Relaxed point defects in LaTh2Ni2N5 (Immm)

Each is one defect in a periodic cell, named by the atoms that it adds and removes. Nearby atoms may have rearranged, and its site needn't be the most stable one. Unless it was free, the lattice is the bulk crystal's, which may come from another functional.

One N vacancy (La9N44Ni18Th18, net moment 2.3 μB), relaxed in r2SCAN:
89
Lattice="0 -10.6274 0 5.7774 5.3137 -10.1222 23.1094 0 -20.2444" pbc="T T T"
N 27.01 -5.314 -28.466
N 26.962 -1.761 -28.28
N 26.962 1.761 -28.28
N 25.082 -5.314 -26.387
N 25.042 -1.788 -26.371
N 25.042 1.788 -26.371
N 23.109 0 -24.356
N 23.109 -3.531 -24.24
N 23.109 3.531 -24.24
Th 25.034 -5.314 -23.932
Th 25.04 -1.778 -23.933
Th 25.04 1.778 -23.933
Ni 23.109 0 -22.401
N 21.184 -3.552 -22.331
N 21.184 3.552 -22.331
Ni 23.109 -7.119 -22.147
Ni 23.109 -3.509 -22.147
N 21.232 0 -22.145
N 19.331 -7.093 -20.244
La 21.191 -5.314 -20.244
N 19.331 -3.534 -20.244
La 21.104 -1.814 -20.244
N 19.141 0 -20.244
La 21.104 1.814 -20.244
Ni 19.257 -7.08 -18.331
Ni 15.407 -3.548 -18.331
Ni 19.257 -3.548 -18.331
Ni 15.376 0 -18.316
Ni 19.288 0 -18.316
Ni 15.407 3.548 -18.331
N 17.332 -7.097 -18.2
N 17.332 -3.53 -18.2
N 17.332 0 -18.123
Th 17.332 -8.847 -16.561
Th 13.479 -5.314 -16.557
Th 17.332 -5.314 -16.585
Th 13.485 -1.778 -16.556
Th 17.332 -1.781 -16.561
Th 13.485 1.778 -16.556
N 15.359 0 -16.264
N 15.399 -7.101 -16.249
N 15.399 -3.526 -16.249
N 13.527 -5.314 -14.102
N 13.488 -1.788 -14.117
N 13.488 1.788 -14.117
Th 15.402 -7.092 -13.81
Th 11.555 -3.533 -13.805
Th 15.402 -3.536 -13.81
Th 11.555 0 -13.781
Th 15.407 0 -13.81
Th 11.555 3.533 -13.805
N 11.555 -5.314 -12.244
N 11.555 -1.783 -12.166
N 11.555 1.783 -12.166
Ni 9.599 -5.314 -12.05
Ni 13.51 -5.314 -12.05
Ni 13.479 -8.862 -12.035
Ni 9.63 -1.766 -12.035
Ni 13.479 -1.766 -12.035
Ni 9.63 1.766 -12.035
La 7.783 -7.128 -10.122
La 11.555 -7.069 -10.122
N 9.746 -5.314 -10.122
La 11.555 -3.559 -10.122
La 7.783 -3.499 -10.122
N 9.556 -1.779 -10.122
La 7.696 0 -10.122
La 11.555 0 -10.122
N 9.556 1.779 -10.122
N 7.654 -5.314 -8.222
Ni 5.777 -1.805 -8.22
Ni 5.777 1.805 -8.22
N 7.702 -8.866 -8.036
Ni 5.777 -5.314 -7.965
N 7.702 -1.761 -8.036
Th 3.847 -7.092 -6.434
Th 3.847 -3.536 -6.434
Th 3.853 0 -6.434
N 5.777 -8.844 -6.127
N 5.777 -1.783 -6.127
N 5.777 -5.314 -6.011
N 3.844 -7.101 -3.995
N 3.844 -3.526 -3.995
N 3.805 0 -3.98
N 1.925 -7.075 -2.087
N 1.925 -3.552 -2.087
N 1.877 0 -1.9
N 0 -7.176 0
N 0 -3.451 0
